Relaxed surfaces of Ba3PbTa2O9 (P-3m1)

Miller indices refer to the conventional cell with roughly a = 6.0 Å, c = 7.6 Å. A slab's termination, or an adsorbate's site, needn't be the most stable one. Unless it was free, the lattice is the bulk crystal's, which may come from another functional.

A (0001) slab (6 Ba, 18 O, 2 Pb and 4 Ta atoms), relaxed in r2SCAN with the first 10 atoms held:
30
Lattice="5.935 0 0 -2.9675 5.1399 0 0 0 29.8178" pbc="T T F"
O 1.569 0.906 12.485
O 4.366 0.906 12.485
O 2.968 3.328 12.485
Ba 0 3.427 12.551
Pb 0 0 14.123
Ba 2.968 1.713 15.695
O 0 1.812 15.761
O -1.398 4.234 15.761
O 1.398 4.234 15.761
Ta 0 3.427 16.762
Ba 2.968 1.713 7.798
O 0 1.787 8.004
O -1.42 4.246 8.004
O 1.42 4.246 8.004
Ta 0 3.427 8.872
Ba 0 0 10.048
O 2.968 0.02 10.268
O 1.501 2.56 10.268
O 4.434 2.56 10.268
Ta 2.968 1.713 11.383
Ba 0 0 17.894
O 2.968 0.021 18.115
O 1.502 2.56 18.115
O 4.433 2.56 18.115
Ta 2.968 1.713 19.314
Ba 0 3.427 20.225
O 1.524 0.88 20.341
O 4.411 0.88 20.341
O 2.968 3.38 20.341
Pb 0 0 21.753

A (10-11) slab (18 Ba, 54 O, 6 Pb and 12 Ta atoms), relaxed in r2SCAN with the first 36 atoms held:
90
Lattice="9.7971 0 0 -3.5954 11.3125 0 0 0 28.673" pbc="T T F"
O 5.303 0.129 12.191
Pb -0.495 2.957 12.191
O 4.404 2.957 12.191
O 3.505 5.785 12.191
Pb -2.292 8.613 12.191
O 2.606 8.613 12.191
O 7.049 2.24 12.802
Ba 6.254 5.102 12.756
O 5.251 7.897 12.802
Ba 4.457 10.758 12.756
Ta 5.405 1.718 13.599
Ta 3.608 7.374 13.599
O 0.808 1.724 13.849
O -0.142 4.715 13.849
O -0.989 7.38 13.849
O -1.94 10.371 13.849
O 3.505 1.114 14.336
Ba 2.606 3.942 14.336
O 1.707 6.77 14.336
Ba 0.809 9.598 14.336
O 6.202 0.504 14.824
O 5.355 3.169 14.824
O 4.404 6.16 14.824
O 3.557 8.825 14.824
Ta 1.605 0.51 15.074
Ta -0.193 6.166 15.074
Ba 8.755 2.783 15.917
O 7.961 5.644 15.871
Ba 6.958 8.439 15.917
O 6.163 11.3 15.871
O 1.707 2.1 16.482
O 0.809 4.928 16.482
Pb 5.707 4.928 16.482
O -0.09 7.756 16.482
O -0.989 10.584 16.482
Pb 3.909 10.584 16.482
Pb 3.516 1.137 8.011
O 8.331 0.834 8.3
O 6.674 6.715 8.396
Ba 0.753 3.838 8.736
O 1.451 0.876 8.797
Ba -0.933 8.579 8.756
O -0.502 6.057 9.056
Ta 9.601 0.076 9.329
O 6.367 9.561 9.263
O 8.019 3.715 9.363
O 3.77 2.722 9.477
O 2.814 5.409 9.472
Ta 7.488 5.535 9.542
O 1.72 8.413 9.517
O 0.775 11.114 9.509
Ba 4.388 7.678 9.689
Ba 6.408 1.83 10.013
O 5.554 4.87 10.334
O 3.567 10.436 10.364
Ta 3.603 4.277 10.714
Ta 1.756 9.829 10.725
O -0.214 0.75 11.094
O -1.997 6.368 11.221
O 1.805 3.632 11.272
O -0.067 9.262 11.422
Ba 0.825 6.534 11.533
Ba 2.645 0.87 11.608
Ba 4.356 1.426 17.064
Ba 2.572 7.051 17.15
O 3.498 4.135 17.308
O 1.669 9.818 17.343
O 6.725 2.934 17.541
O 5.008 8.652 17.485
Ta 1.632 3.63 17.945
Ta -0.123 9.233 17.962
O -0.193 3 18.303
O -2.094 8.691 18.364
Ba 0.659 0.195 18.644
Ba -0.891 5.774 19.031
O 2.462 2.29 19.181
O 1.723 5.043 19.165
O 0.657 8.091 19.187
Ta 5.742 8.083 19.166
O -0.167 10.818 19.18
O 7.922 0.634 19.282
Ta 7.193 2.364 19.275
O 6.41 6.334 19.444
O 3.954 7.436 19.571
O 5.405 1.956 19.811
Ba 4.279 4.89 19.898
Ba 2.849 9.75 19.909
O 5.683 9.497 20.321
O 7.689 3.703 20.38
Pb 3.529 1.11 20.654

A (01-12) slab (12 Ba, 36 O, 4 Pb and 8 Ta atoms), relaxed in r2SCAN with the first 20 atoms held:
60
Lattice="5.935 0 0 0 12.9009 0 0 0 28.2223" pbc="T T F"
O 0 11.001 11.853
Pb 2.968 1.741 12.558
Ba 0 8.191 12.558
O 2.968 8.191 12.558
O 1.398 0.029 13.316
O 4.537 0.029 13.316
O 0 5.382 13.264
Ba 2.968 5.421 13.376
Ta 0 11.682 13.626
O 1.484 10.239 14.111
O 4.451 10.239 14.111
Ta 2.968 8.796 14.596
Ba 0 2.156 14.846
O 1.569 7.548 14.906
O 4.366 7.548 14.906
O 2.968 2.195 14.958
Pb 0 5.836 15.664
O 0 12.287 15.664
Ba 2.968 12.287 15.664
O 2.968 9.478 16.37
O 3.778 1.864 7.924
O 1.165 0.039 8.071
Ta 2.829 0.479 8.683
O 2.975 6.757 8.806
Ba 0.024 6.902 8.822
Ba 2.959 4.156 9.513
O 0.172 4.418 9.484
O 3.934 12.072 9.493
Pb 5.826 10.556 9.56
Ba 5.737 1.633 9.811
O 2.297 1.421 10.183
O 1.55 8.843 10.202
O 4.443 8.856 10.194
Ta 2.964 7.595 10.497
O 1.532 6.247 11.099
O 4.476 6.195 11.059
Ta 0.045 4.719 11.466
O 4.604 3.411 11.617
Ba 2.961 10.951 11.803
O 1.521 3.592 11.87
O 4.488 3.985 16.352
Ba 5.929 9.527 16.419
O 1.636 4.166 16.605
Ta 3.013 2.858 16.756
O 4.5 1.33 17.124
O 1.508 1.382 17.163
Ta 5.931 12.883 17.725
O 5.264 6.156 18.04
O 1.476 11.622 18.028
O 4.518 11.635 18.02
Ba 2.769 5.945 18.412
O 3.14 3.16 18.738
Ba 5.927 3.421 18.709
O 0.966 8.406 18.729
Pb 2.859 9.922 18.662
Ba 2.992 0.675 19.401
O 0.007 0.82 19.416
Ta 5.797 7.098 19.539
O 4.132 7.538 20.151
O 0.811 5.713 20.298

A (01-11) slab (18 Ba, 54 O, 6 Pb and 12 Ta atoms), relaxed in r2SCAN with the first 38 atoms held:
90
Lattice="9.7971 0 0 3.5954 11.3125 0 0 0 28.673" pbc="T T F"
Ba 9.745 0.017 12.041
Ba 11.542 5.673 12.041
Ba 3.595 1.971 12.191
O 4.494 4.799 12.191
Ba 5.393 7.627 12.191
O 6.292 10.455 12.191
Ba 7.243 3.925 12.341
Ba 9.041 9.582 12.341
O 6.344 1.097 12.46
O 8.142 6.754 12.46
O 1.797 0.896 14.191
O 2.748 3.887 14.191
O 3.595 6.552 14.191
O 4.546 9.543 14.191
O 4.494 0.129 14.336
O 5.393 2.957 14.336
Pb 10.292 2.957 14.336
Ta 4.392 4.832 14.314
O 6.292 5.785 14.336
O 7.191 8.613 14.336
Pb 12.089 8.613 14.336
Ta 6.19 10.488 14.314
Ta 6.394 1.081 14.359
Ta 8.192 6.738 14.359
O 8.038 2.026 14.482
O 8.989 5.017 14.482
O 9.836 7.682 14.482
O 10.786 10.674 14.482
O 4.442 4.816 16.213
O 6.24 10.472 16.213
Ba 3.543 1.988 16.332
Ba 5.341 7.644 16.332
O 6.292 1.114 16.482
Ba 7.191 3.942 16.482
O 8.09 6.77 16.482
Ba 8.989 9.598 16.482
Ba 9.041 0.24 16.632
Ba 10.839 5.897 16.632
O 4.086 4.586 8.21
Ba 11.598 5.783 8.204
Ba 5.147 7.91 8.204
O 6.228 10.483 8.225
O 2.742 8.273 8.257
Ba 3.607 1.923 8.405
O 10.066 3.75 8.737
Pb 6.723 1.006 10.013
O 6.116 5.803 10.04
Ta 4.517 4.796 10.071
O 3.451 6.48 10.109
Pb 8.306 6.715 10.126
Ta 12.176 8.604 10.138
Ta 6.322 10.376 10.068
O 4.266 0.189 10.236
O 1.616 1.114 10.162
Ta 10.446 2.781 10.248
O 5.239 3.008 10.226
O 10.606 7.482 10.179
O 7.199 8.654 10.187
O 4.468 9.477 10.197
O 2.476 3.765 10.31
O 11.343 10.256 10.478
O 8.716 1.998 10.552
O 2.799 8.28 11.949
O 10.228 3.409 12.093
O 11.585 8.618 16.633
O 1.198 1.352 17.912
O 1.959 3.907 18.033
O 9.174 4.657 18.209
O 3.896 9.536 18.217
O 8.349 2.118 18.3
O 5.624 2.888 18.444
O 6.415 5.739 18.4
O 2.872 6.869 18.434
O 10.894 10.532 18.43
O 4.678 0.142 18.5
O 9.874 7.55 18.475
Ta 12.04 8.687 18.502
Ta 6.309 1.087 18.577
Ta 10.174 2.977 18.626
Pb 4.24 4.844 18.594
Ta 8.026 6.825 18.589
O 7.264 8.514 18.666
Pb 5.862 10.691 18.679
Ba 7.407 3.758 20.343
Ba 10.927 5.995 20.346
O 6.537 1.12 20.42
O 10.145 3.21 20.431
O 8.366 6.298 20.391
O 11.511 8.545 20.356
Ba 9.333 9.738 20.407

A (01-11) slab (30 Ba, 90 O, 10 Pb and 20 Ta atoms), relaxed in r2SCAN with the first 38 atoms held:
150
Lattice="9.7971 0 0 3.5954 11.3125 0 0 0 37.255" pbc="T T F"
Ba 3.543 1.988 16.332
Ba 5.341 7.644 16.332
O 6.292 1.114 16.482
Ba 7.191 3.942 16.482
O 8.09 6.77 16.482
Ba 8.989 9.598 16.482
Ba 9.041 0.24 16.632
Ba 10.839 5.897 16.632
O 9.939 3.069 16.751
O 11.737 8.725 16.751
O 4.546 0.202 18.482
O 5.393 2.867 18.482
O 6.344 5.858 18.482
O 7.191 8.523 18.482
Ta 6.19 1.147 18.605
O 8.09 2.1 18.627
Ta 9.99 3.053 18.65
Pb 4.09 4.928 18.627
O 8.989 4.928 18.627
Ta 7.987 6.803 18.605
O 9.887 7.756 18.627
Ta 11.788 8.709 18.65
Pb 5.888 10.584 18.627
O 10.786 10.584 18.627
O 0.989 1.332 18.773
O 1.836 3.997 18.773
O 2.787 6.988 18.773
O 3.634 9.654 18.773
O 6.24 1.131 20.504
O 8.038 6.787 20.504
Ba 7.138 3.959 20.623
Ba 8.936 9.615 20.623
Ba 8.989 0.257 20.773
O 9.887 3.085 20.773
Ba 10.786 5.913 20.773
O 11.685 8.741 20.773
Ba 2.839 2.211 20.923
Ba 4.637 7.868 20.923
O 10.57 3.053 8.448
O 3.722 4.632 8.45
Ba 5.029 8.022 8.372
O 12.355 8.22 8.424
O 5.954 10.648 8.403
Ba 3.304 1.983 8.482
Ba 11.277 5.809 8.516
Pb 6.638 1.126 10.068
O 5.877 5.864 10.105
Pb 8.17 6.748 10.105
Ta 10.347 2.921 10.247
Ta 6.081 10.544 10.241
O 5.08 3.075 10.343
Ta 4.304 4.847 10.254
Ta 12.028 8.683 10.26
O 6.899 8.78 10.34
O 4.226 9.513 10.338
O 4.147 0.192 10.375
O 3.195 6.507 10.42
O 10.396 7.657 10.431
O 11.187 10.348 10.485
O 1.503 1.121 10.589
O 9.563 4.64 10.688
O 2.288 3.744 10.763
O 8.701 2.082 10.872
O 12.403 8.485 12.146
Ba 8.945 9.64 12.192
Ba 3.562 1.959 12.346
Ba 7.183 3.929 12.256
O 7.991 6.72 12.349
Ba 5.181 7.675 12.289
Ba 12.995 11.285 12.311
O 6.33 1.094 12.383
O 4.459 4.814 12.36
Ba 11.245 5.897 12.367
O 6.12 10.464 12.419
O 4.551 0.093 14.346
Ta 6.345 1.09 14.343
O 5.288 2.881 14.345
Ta 8.081 6.777 14.324
O 9.604 7.913 14.301
Pb 10.165 3.017 14.378
O 2.602 4.039 14.443
Ta 4.345 4.832 14.387
O 6.354 5.688 14.377
O 3.736 6.617 14.411
O 6.952 8.515 14.366
Pb 11.973 8.601 14.434
Ta 6.072 10.51 14.413
O 10.97 10.787 14.438
O 1.814 0.994 14.472
O 7.961 2.163 14.473
O 9.183 5.176 14.469
O 4.349 9.739 14.548
O 4.58 4.723 16.267
O 6.422 10.435 16.281
O 3.544 5.083 20.966
O 5.404 10.761 21
O 4.811 3.33 22.694
O 5.493 6.03 22.735
Pb 5.939 1.198 22.82
O 9.164 4.913 22.805
Ta 3.89 4.985 22.833
O 9.881 8.014 22.752
O 6.623 9.039 22.834
O 3.529 0.485 22.916
O 0.841 1.229 22.894
O 8.048 2.413 22.854
Ta 9.851 3.09 22.947
O 1.967 3.92 22.925
O 2.762 6.879 22.902
Pb 7.858 6.853 22.884
Ta 11.67 8.75 22.903
O 3.776 9.552 22.862
O 11.043 10.541 22.906
Ta 5.621 10.662 22.882
O 3.886 4.962 24.828
O 9.881 3.056 24.902
Ba 6.692 3.956 24.925
Ba 4.678 7.842 24.882
O 11.706 8.71 24.873
Ba 8.594 9.875 24.894
O 5.438 10.708 24.91
Ba 8.953 0.274 25.042
Ba 2.934 2.178 24.986
Ba 10.864 5.876 25.012
O 5.565 1.348 25.124
O 8.508 5.249 26.371
O 9.274 7.831 26.467
O 6.702 8.585 26.507
O 5.855 5.995 26.65
O 3.855 0.094 26.82
O 7.631 2.159 26.81
O 3.159 6.766 26.827
O 10.263 10.82 26.849
O 4.847 3.126 26.922
O 2.273 4.072 26.913
O 3.967 9.606 26.939
Ta 5.971 1.298 27.012
Ta 3.945 4.99 27.01
Ta 7.663 6.902 26.98
Ta 5.613 10.683 27.014
Pb 11.609 8.705 27.133
O 1.273 1.07 27.182
Pb 9.586 3.329 27.214
Ba 8.514 9.829 28.716
O 5.381 1.103 28.827
Ba 3.206 2.333 28.839
O 4.103 5.072 28.848
O 7.595 7.142 28.785
Ba 4.935 7.688 28.786
O 5.994 10.154 28.808

A (10-11) slab (18 Ba, 54 O, 6 Pb and 12 Ta atoms), relaxed in r2SCAN with the first 36 atoms held:
90
Lattice="5.935 0 0 0 18.6738 0 0 0 28.673" pbc="T T F"
Pb 2.968 0.424 12.191
O 1.484 5.093 12.191
O 4.451 5.093 12.191
Pb 0 9.761 12.191
O 1.484 14.43 12.191
O 4.451 14.43 12.191
O 0 7.396 12.802
Ba 2.968 7.506 12.756
O 2.968 16.733 12.802
Ba 0 16.843 12.756
Ta 0 5.672 13.599
Ta 2.968 15.009 13.599
O 1.398 1.293 13.849
O 4.537 1.293 13.849
O 1.569 10.63 13.849
O 4.366 10.63 13.849
O 0 3.678 14.336
Ba 2.968 3.678 14.336
Ba 0 13.015 14.336
O 2.968 13.015 14.336
O 1.398 6.063 14.824
O 4.537 6.063 14.824
O 1.569 15.4 14.824
O 4.366 15.4 14.824
Ta 0 1.684 15.074
Ta 2.968 11.021 15.074
Ba 0 9.187 15.917
O 2.968 9.296 15.871
Ba 2.968 18.524 15.917
O 0 18.633 15.871
O 1.484 2.263 16.482
O 4.451 2.263 16.482
Pb 2.968 6.932 16.482
O 1.484 11.6 16.482
O 4.451 11.6 16.482
Pb 0 16.269 16.482
Pb 0.069 3.462 8.084
O 4.554 17.896 8.301
O 1.687 8.149 8.353
Ba 5.89 11.353 8.654
Ba 3.048 1.408 8.842
O 2.64 10.857 8.857
O 0.172 1.485 9.051
O 1.812 17.985 9.207
O 4.753 8.969 9.371
Ta 2.86 9.1 9.377
O 1.574 4.193 9.488
O 4.479 4.171 9.513
O 4.563 13.56 9.53
O 1.382 13.691 9.519
Ta 5.891 18.085 9.52
Ba 3.007 15.715 9.747
Ba 0.107 6.718 9.912
O 5.871 16.197 10.264
O 3.045 6.549 10.373
Ta 3.019 4.668 10.744
Ta 0.001 13.973 10.739
O 2.183 9.316 11.134
O 5.194 0.086 11.161
O 0.055 12.116 11.341
O 3.02 2.758 11.414
Ba 2.913 12.142 11.419
Ba 0.004 2.712 11.628
Ba 0.004 4.643 17.045
O 3.02 4.598 17.259
O 0.055 13.914 17.332
Ba 2.913 13.888 17.254
O 5.194 7.27 17.512
O 2.183 16.714 17.539
Ta 3.019 2.688 17.929
Ta 0.001 12.056 17.934
O 3.045 0.807 18.3
O 5.871 9.832 18.409
Ba 0.107 0.638 18.761
Ba 3.007 10.314 18.926
O 4.563 12.47 19.143
O 1.574 3.163 19.185
O 4.479 3.185 19.16
Ta 5.891 7.945 19.153
O 1.382 12.338 19.154
Ta 2.86 16.93 19.296
O 4.753 17.061 19.302
O 1.812 8.044 19.466
O 0.172 5.871 19.622
Ba 3.048 5.948 19.831
O 2.64 15.173 19.816
Ba 5.89 14.677 20.019
O 1.687 17.88 20.32
O 4.554 8.134 20.372
Pb 0.069 3.894 20.589

A (01-11) slab (9 Ba, 27 O, 3 Pb and 6 Ta atoms), relaxed in r2SCAN with the first 19 atoms held:
45
Lattice="5.935 0 0 -2.9675 9.3369 0 0 0 28.5229" pbc="T T F"
O 0 9.282 11.922
Ba 2.968 9.282 12.041
O 0 2.829 12.191
Ba 2.968 2.829 12.191
Ba 0 5.714 12.341
O 2.968 5.714 12.46
O 1.398 1.442 14.191
O 4.537 1.442 14.191
Ta 0 2.722 14.314
O 1.484 4.244 14.336
O 4.451 4.244 14.336
Pb 0 8.913 14.336
Ta 2.968 5.766 14.359
O -1.569 7.047 14.482
O 1.569 7.047 14.482
O 0 2.775 16.213
Ba 2.968 2.774 16.332
Ba 0 5.659 16.482
O 2.968 5.659 16.482
O 2.968 0.278 8.132
Ba 0 0.025 8.231
O 0 2.635 8.179
Ba 2.968 2.762 8.317
Pb 2.968 5.956 10.008
O -1.479 7.897 10.014
O 1.479 7.897 10.014
Ta 0 9.081 10.028
Ta 0 2.883 10.081
O 1.431 1.369 10.159
O 4.504 1.369 10.159
O 1.433 4.155 10.213
O 4.502 4.155 10.213
Ba 2.968 8.576 16.499
O 0 8.29 16.553
O 1.597 0.717 18.164
O 4.338 0.717 18.164
Ta 0 8.7 18.303
O 1.512 4.462 18.508
O 4.423 4.462 18.508
Pb 0 2.312 18.645
Ta 2.968 5.665 18.712
O -1.396 7.275 18.69
O 1.396 7.275 18.69
Ba 0 5.643 20.321
O 2.968 5.723 20.541

A (11-20) slab (12 Ba, 36 O, 4 Pb and 8 Ta atoms), relaxed in r2SCAN with the first 24 atoms held:
60
Lattice="7.7948 0 0 0 10.2798 0 0 0 27.6701" pbc="T T F"
Ba 0 0 12.351
Pb 3.897 0 12.351
O 2.26 1.812 12.351
Ta 1.259 3.427 12.351
Ba 5.469 3.427 12.351
O 0 5.14 12.351
Ba 2.326 6.853 12.351
Ta 6.536 6.853 12.351
O 5.535 8.468 12.351
O 2.26 4.234 13.75
O 5.535 6.046 13.75
O 0 2.57 13.835
O 0 7.71 13.835
O 5.535 0.906 13.921
O 2.26 9.374 13.921
O 0 0 15.319
Ba 2.326 1.713 15.319
Ta 6.536 1.713 15.319
O 5.535 3.328 15.319
Ba 0 5.14 15.319
Pb 3.897 5.14 15.319
O 2.26 6.952 15.319
Ta 1.259 8.566 15.319
Ba 5.469 8.566 15.319
O 0.045 2.608 8.197
O 2.328 9.392 8.194
O 7.642 7.651 8.437
O 5.152 0.832 8.926
Ba 2.517 1.375 9.19
Ba 5.456 8.654 9.212
Ta 6.732 1.809 9.397
Pb 3.941 5.052 9.425
Ba 0.022 5.223 9.417
Ta 1.302 8.454 9.39
O 2.329 6.862 9.624
O 7.668 0.072 9.693
O 5.499 3.317 9.823
O 2.291 4.2 10.865
O 5.394 6.027 10.909
O 2.211 9.337 10.96
O 7.642 2.487 11.089
O 0.044 7.598 11.081
O 0.044 2.458 16.589
O 7.642 7.627 16.581
O 2.211 4.197 16.71
O 5.394 0.887 16.761
O 2.291 9.34 16.805
O 5.499 8.457 17.847
O 2.329 1.722 18.046
O 7.668 5.211 17.977
Pb 3.941 10.192 18.246
Ba 0.022 0.083 18.253
Ta 1.302 3.314 18.28
Ta 6.732 6.948 18.273
Ba 5.456 3.514 18.459
Ba 2.517 6.515 18.48
O 5.152 5.972 18.744
O 7.642 2.511 19.233
O 2.328 4.252 19.476
O 0.045 7.748 19.474

A (10-12) slab (12 Ba, 36 O, 4 Pb and 8 Ta atoms), relaxed in r2SCAN with the first 24 atoms held:
60
Lattice="5.935 0 0 0 12.9009 0 0 0 28.2223" pbc="T T F"
O 2.968 8.727 12.348
Ba 0 8.845 12.341
Ta 2.968 6.835 12.526
Ta 2.968 2.584 12.591
Ba 0 4.71 12.558
O 2.968 4.71 12.558
Pb 2.968 11.16 12.558
Ba 0 0.574 12.776
O 2.968 0.693 12.768
O 1.569 6.797 13.812
O 4.366 6.797 13.812
O 1.484 2.662 14.111
O 4.451 2.662 14.111
O 1.398 11.428 14.411
O 4.537 11.428 14.411
Ba 2.968 4.75 15.447
O 0 4.631 15.454
Ta 0 2.74 15.632
O 0 0.614 15.664
Ba 2.968 0.614 15.664
Pb 0 7.065 15.664
Ta 0 11.389 15.696
Ba 2.968 9.379 15.881
O 0 9.498 15.874
O 4.546 6.769 8.331
O 1.506 6.842 8.368
O 4.556 11.274 8.486
Ba 3.081 8.793 9.076
O 1.789 10.979 9.178
Ba 2.954 0.164 9.536
Ba 2.999 5.064 9.542
Ta 0.044 6.816 9.481
Pb 0.009 2.588 9.61
Ta 5.912 11.096 9.689
O 0.054 4.838 9.794
O 5.889 8.945 9.789
O 0.317 0.114 10.012
O 1.497 6.744 11.101
O 4.425 6.728 11.084
O 1.574 2.592 11.234
O 4.398 2.551 11.252
O 5.156 11.109 11.461
O 2.188 7.116 16.761
O 4.541 2.732 16.988
O 1.431 2.772 16.97
O 1.457 11.497 17.139
O 4.465 11.481 17.121
O 3.285 5.21 18.21
O 3.022 0.485 18.428
O 2.921 9.28 18.433
Ta 2.945 7.129 18.533
Pb 2.976 2.735 18.612
Ba 0.031 0.259 18.68
Ba 5.921 5.16 18.687
Ta 3.012 11.409 18.742
O 4.757 7.245 19.044
Ba 0.114 9.431 19.146
O 1.588 6.951 19.736
O 4.473 11.383 19.854
O 1.578 11.456 19.891
